Relaxed structures: TiSi2 on InAlP2(110)

The contact is strained to fit the semiconductor's face, in one or more orientations, and the learned potential PET-MAD chose the terminations. DFT then relaxed each cell, with the semiconductor's middle held.

A periodic cell with two interfaces (Al12In12P28Si26Ti16), relaxed in r2SCAN:
94
Lattice="0 5.692 0 -8.0236 0 0 -0.9195 -2.7198 38.9625" pbc="T T T"
In -6.018 2.846 0
In -2.006 2.846 0
P -4.012 4.398 0
P 0 4.398 0
Al -8.024 0 2.006
Al -4.012 0 2.006
P -6.018 1.294 2.006
P -2.006 1.294 2.006
In -6.018 2.846 4.012
In -2.006 2.846 4.012
P -8.024 4.398 4.012
P -4.012 4.398 4.012
Al -8.024 0 6.018
Al -4.012 0 6.018
P -6.018 1.294 6.018
P -2.006 1.294 6.018
In -2.001 2.843 8.028
In -6.049 2.875 7.988
P -4.01 4.389 8.023
P -8.051 4.428 8.066
P -6.042 1.25 9.934
Al -4.015 0.009 10.024
Al -8.072 0.012 10.119
P -2.029 1.333 10.072
In -5.939 2.995 11.727
In -2.192 2.93 12.04
P -4.063 4.616 12.113
P -8.055 4.372 12.162
P -6.466 1.41 13.693
Si -7.034 -0.914 14.327
P -2.755 1.68 14.282
Ti -4.536 -0.047 14.505
Ti -0.446 2.621 14.584
Ti -1.309 -0.08 15.525
Ti -5.319 2.714 15.458
Si -2.948 3.702 15.654
Si -7.057 0.871 16.012
Si -3.711 0.807 16.763
Si -7.748 3.652 16.777
Si -5.403 -1.004 17.025
Si -1.371 1.826 17.118
Si -2.117 -0.99 17.93
Si -6.105 1.838 18.036
Ti -7.768 -0.068 18.344
Ti -3.751 2.807 18.255
Ti -4.474 -0.034 19.214
Ti -8.474 2.825 19.246
Si -2.098 0.915 19.549
Si -6.124 3.782 19.565
Si -6.866 0.935 20.49
Si -2.847 3.774 20.451
Si -0.501 -0.901 20.811
Si -4.499 1.926 20.774
Si -5.255 -0.921 21.674
Si -1.242 1.938 21.701
Ti -2.904 0.05 22.029
Ti -6.892 2.891 22.057
Ti -3.614 2.91 22.929
Ti -7.628 0.053 23.022
Si -5.271 1.012 23.249
Si -1.247 3.849 23.3
Si -1.95 1.05 24.173
Si -5.987 3.883 24.225
Si -3.572 -0.763 24.424
Si -7.655 2.062 24.515
Si -4.325 1.906 25.322
Si -8.464 -0.875 25.49
Ti -2.062 2.977 25.755
Ti -6.138 0.129 25.854
Si -4.43 -1.775 26.538
Ti -2.857 0.191 26.697
Ti -6.79 2.895 26.753
P -0.65 1.296 27.12
P -4.899 1.25 27.598
P -2.901 -1.467 28.719
P -6.96 -1.339 28.804
Al -0.864 2.911 28.934
Al -4.983 3.048 29.155
In -2.895 0.056 30.846
In -6.96 0.122 30.907
P -4.911 1.617 31.024
P -0.934 1.665 30.952
P -6.937 -1.426 32.945
P -2.925 -1.426 32.945
Al -4.931 2.972 32.945
Al -0.92 2.972 32.945
In -6.937 0.126 34.951
In -2.925 0.126 34.951
P -4.931 1.678 34.951
P -0.92 1.678 34.951
P -6.937 -1.426 36.957
P -2.925 -1.426 36.957
Al -4.931 2.972 36.957
Al -0.92 2.972 36.957

A periodic cell with two interfaces (Al18In19P43Si39Ti23), relaxed in r2SCAN:
142
Lattice="0 5.692 0 -12.0354 0 0 -4.6897 -0.2691 39.4237" pbc="T T T"
In -10.03 2.846 0
In -6.018 2.846 0
In -2.006 2.846 0
P -8.024 4.398 0
P -4.012 4.398 0
P 0 4.398 0
Al -12.035 0 2.006
Al -8.024 0 2.006
Al -4.012 0 2.006
P -10.03 1.294 2.006
P -6.018 1.294 2.006
P -2.006 1.294 2.006
In -10.03 2.846 4.012
In -6.018 2.846 4.012
In -2.006 2.846 4.012
P -12.035 4.398 4.012
P -8.024 4.398 4.012
P -4.012 4.398 4.012
Al -12.035 0 6.018
Al -8.024 0 6.018
Al -4.012 0 6.018
P -10.03 1.294 6.018
P -6.018 1.294 6.018
P -2.006 1.294 6.018
In -2.025 2.878 7.986
P -12.016 4.359 7.967
P -8.001 4.396 8.029
P -4.052 4.389 8.02
In -9.994 2.826 8.058
In -6.031 2.798 8.081
Al -12.021 -0.031 9.932
P -2.014 1.217 9.902
Al -4.039 0.002 10.018
Al -7.994 -0.03 10.056
P -10.014 1.233 10.053
P -6.019 1.334 10.175
In -2.16 2.841 11.759
P -12.046 4.16 11.755
P -8.103 4.386 12.035
P -3.948 4.588 12.089
In -10.012 2.65 12.154
In -5.98 3.002 12.198
P -12.488 5.202 13.597
P -2.771 1.738 14.094
Ti -2.712 4.695 14.383
Ti -8.482 4.728 14.488
Si -4.84 2.551 14.614
P -6.697 0.825 14.723
Si -10.154 2.688 14.764
Si -7.697 2.733 15.754
Ti -11.663 4.567 15.753
Ti -5.692 4.584 15.836
Si -9.693 0.657 15.913
Si -13.718 2.787 15.908
Si -3.671 0.628 16.076
Si -13.553 -0.033 16.939
Ti -5.699 1.745 16.986
Ti -11.607 1.851 16.977
Si -3.691 3.658 17.024
Si -9.644 3.755 17.088
Si -7.677 5.52 17.052
Ti -8.659 1.782 18.216
Ti -2.647 1.78 18.236
Si -12.655 3.72 18.246
Si -10.672 -0.079 18.281
Si -6.642 3.67 18.262
Si -4.726 5.532 18.294
Si -12.671 0.862 19.41
Si -10.661 2.72 19.427
Si -4.668 2.7 19.429
Ti -8.666 4.631 19.444
Ti -2.642 4.637 19.386
Si -6.671 0.852 19.457
Si -3.65 0.846 20.648
Si -13.68 2.732 20.64
Ti -11.671 4.646 20.643
Si -9.648 0.856 20.663
Si -7.664 2.725 20.672
Ti -5.664 4.615 20.661
Si -13.7 -0.105 21.787
Si -7.671 -0.114 21.831
Ti -11.659 1.797 21.803
Ti -5.66 1.792 21.849
Si -9.647 3.692 21.822
Si -3.634 3.672 21.808
Si -10.641 -0.122 23.032
Si -12.633 3.763 22.991
Si -4.71 5.508 22.993
Ti -14.716 1.75 23.103
Ti -8.663 1.79 23.094
Si -6.668 3.713 23.079
Si -12.601 0.843 24.164
Si -6.629 0.861 24.227
Si -10.707 2.706 24.198
Ti -14.675 4.71 24.21
Si -4.679 2.731 24.279
Ti -8.682 4.635 24.303
Si -13.493 2.812 25.179
P -3.79 0.739 25.507
Si -9.697 0.885 25.511
Si -7.682 2.672 25.486
Ti -11.593 4.631 25.465
Ti -5.67 4.627 25.485
Si -13.574 0.058 26.458
Si -7.753 -0.081 26.593
Ti -5.709 1.733 26.744
Ti -11.645 1.97 26.686
P -9.621 3.737 26.696
In -14.835 2.503 27.593
P -5.014 3.913 27.691
Ti -8.734 1.873 27.805
P -12.728 4.039 27.759
P -10.707 1.095 29.126
Al -8.669 5.233 29.106
P -6.69 1.177 29.201
Al -4.792 5.375 29.508
P -14.759 0.912 29.564
Al -12.656 5.453 29.588
In -10.641 2.511 31.306
P -8.693 4.153 31.287
In -6.706 2.546 31.35
In -14.735 2.612 31.438
P -12.654 4.07 31.488
P -4.732 4.109 31.486
P -14.719 1.025 33.406
P -10.707 1.025 33.406
P -6.696 1.025 33.406
Al -12.713 5.423 33.406
Al -8.701 5.423 33.406
Al -4.69 5.423 33.406
In -14.719 2.577 35.412
In -10.707 2.577 35.412
In -6.696 2.577 35.412
P -12.713 4.129 35.412
P -8.701 4.129 35.412
P -4.69 4.129 35.412
P -14.719 1.025 37.418
P -10.707 1.025 37.418
P -6.696 1.025 37.418
Al -12.713 5.423 37.418
Al -8.701 5.423 37.418
Al -4.69 5.423 37.418

A periodic cell with two interfaces (Al24In28P53Si56Ti32), relaxed in r2SCAN:
193
Lattice="8.0236 5.692 0 -8.0236 5.692 0 -1.4407 1.305 40.1881" pbc="T T T"
In -2.006 2.846 0
In 2.006 2.846 0
P -4.012 4.398 0
P 0 4.398 0
P 4.012 4.398 0
In -2.006 8.538 0
In 2.006 8.538 0
P 0 10.09 0
Al -4.012 5.692 2.006
Al 0 5.692 2.006
Al 4.012 5.692 2.006
P -6.018 6.986 2.006
P -2.006 6.986 2.006
P 2.006 6.986 2.006
P 6.018 6.986 2.006
Al 0 11.384 2.006
In -2.006 2.846 4.012
In 2.006 2.846 4.012
P -4.012 4.398 4.012
P 0 4.398 4.012
P 4.012 4.398 4.012
In -2.006 8.538 4.012
In 2.006 8.538 4.012
P 0 10.09 4.012
Al -4.012 5.692 6.018
Al 0 5.692 6.018
Al 4.012 5.692 6.018
P -6.018 6.986 6.018
P -2.006 6.986 6.018
P 2.006 6.986 6.018
P 6.018 6.986 6.018
Al 0 11.384 6.018
P -3.987 4.292 7.929
P 0.03 9.954 7.864
P 0.001 4.438 8.037
In -2.085 8.623 7.952
In -1.948 2.815 8.06
In 2.016 2.884 8.051
P 3.966 4.501 8.14
In 2.033 8.446 8.14
Al -3.944 5.7 9.789
Al 0.008 11.223 9.79
P -6.033 6.822 9.916
Al -0.036 5.793 10.007
P 6.078 6.863 9.999
P -2.056 7.143 9.961
Al 3.955 5.756 10.274
P 1.961 7.045 10.362
P -0.359 4.45 11.919
P -0.181 10.05 11.899
In -2.736 8.569 12.014
In -2.974 4.715 12.06
In -0.895 1.932 12.198
In -5.958 7.005 12.448
P 3.919 5.22 12.663
Si 1.934 7.178 12.81
P -0.131 8.101 13.042
P 3.492 8.74 13.258
Si -1.146 10.902 13.845
Si 0.905 3.802 13.862
Ti -0.745 5.757 14.041
Ti 1.298 9.899 14.036
Si -3.183 6.637 14.062
Ti 5.108 7.091 14.097
Ti -4.615 8.737 14.137
Ti 0.476 1.387 14.895
Ti 2.528 5.616 14.859
Ti -1.505 8.476 15.031
Ti -3.547 4.27 15.114
Si -1.17 3.343 15.232
Si -5.209 6.167 15.293
Si 4.95 4.776 15.39
Si 0.938 7.596 15.399
Si 2.098 3.321 16.283
Si -1.922 6.166 16.308
Si 4.056 7.566 16.302
Si 0.067 10.416 16.258
Si 0.413 5.175 16.446
Si 6.446 6.625 16.456
Si -3.565 8.037 16.539
Si 2.405 9.411 16.502
Si -6.434 6.565 17.449
Si -2.398 3.707 17.456
Si 3.603 5.129 17.464
Si -0.411 7.969 17.454
Ti 0.013 2.852 17.726
Ti -4.018 5.685 17.761
Ti 2.005 7.102 17.78
Ti -1.992 9.972 17.767
Ti -0.803 5.625 18.706
Ti 5.212 7.049 18.701
Ti -4.833 8.476 18.715
Ti 1.191 9.897 18.693
Si -4.416 3.335 19.022
Si 1.594 4.754 19.03
Si -8.423 6.188 19.014
Si -2.409 7.605 19.042
Si -1.221 3.288 19.965
Si 4.776 4.715 19.964
Si -5.24 6.134 19.971
Si 0.773 7.571 19.977
Si 1.141 2.304 20.208
Si -2.863 5.151 20.201
Si 3.144 6.584 20.199
Si -0.873 9.43 20.191
Si 6.342 6.541 21.141
Si 2.321 9.387 21.13
Si 0.317 5.108 21.152
Si -3.696 7.964 21.152
Ti -3.288 2.817 21.447
Ti -7.301 5.666 21.449
Ti 2.725 4.239 21.461
Ti -1.279 7.086 21.47
Ti -0.083 2.754 22.434
Ti -4.089 5.607 22.414
Ti 1.92 7.016 22.416
Ti -2.088 9.879 22.405
Si -1.691 4.723 22.736
Si 4.331 6.152 22.699
Si -5.707 7.569 22.734
Si 0.331 9.012 22.702
Si 3.491 8.983 23.643
Si 1.518 4.69 23.702
Si -2.524 7.531 23.664
Si -0.504 11.814 23.674
Si -2.18 2.27 23.838
Si -6.168 5.163 23.89
Si -0.139 6.543 23.864
Si -4.149 9.411 23.88
Si 1.049 2.245 24.885
Si -2.972 5.062 24.911
Si 3.081 6.512 24.868
Si -0.94 9.389 24.865
Ti 1.42 8.513 25.115
Ti 5.472 5.622 25.185
Ti -4.603 7.027 25.241
Ti -0.518 4.25 25.303
Ti -3.437 2.647 25.966
Ti 2.654 4.133 26.1
Ti -7.413 5.597 26.104
Ti -1.32 6.926 26.052
Si -2.957 8.793 26.117
Si -1.078 1.848 26.304
Si -5.047 4.556 26.3
Si 1.218 6.245 26.321
P -5.496 6.401 27.623
In 0.165 8.933 27.706
P -1.179 11.581 27.958
In 0.304 3.844 28.083
In -3.375 4.288 28.318
P 2.338 5.559 28.287
P -1.393 5.814 28.282
In -3.337 10.146 28.284
Al -5.396 7.052 29.996
Al -1.389 1.278 30.149
P -3.39 8.374 30.133
P 0.582 2.546 30.212
Al 2.532 6.977 30.197
P 4.575 8.227 30.168
P 0.596 8.338 30.158
Al -1.384 7.044 30.271
P -5.407 5.753 32.074
In -3.459 4.129 32.16
In 0.565 4.157 32.164
P -1.453 5.681 32.205
P 2.57 5.693 32.191
In -3.452 9.843 32.186
In 0.607 9.898 32.158
P -1.445 11.382 32.162
Al -1.441 1.305 34.17
P 0.565 2.599 34.17
Al -5.453 6.997 34.17
Al -1.441 6.997 34.17
Al 2.571 6.997 34.17
P -3.447 8.291 34.17
P 0.565 8.291 34.17
P 4.577 8.291 34.17
In -3.447 4.151 36.176
In 0.565 4.151 36.176
P -5.453 5.703 36.176
P -1.441 5.703 36.176
P 2.571 5.703 36.176
In -3.447 9.843 36.176
In 0.565 9.843 36.176
P -1.441 11.395 36.176
Al -1.441 1.305 38.182
Al -5.453 6.997 38.182
Al -1.441 6.997 38.182
Al 2.571 6.997 38.182
P -7.458 8.291 38.182
P -3.447 8.291 38.182
P 0.565 8.291 38.182
P 4.577 8.291 38.182
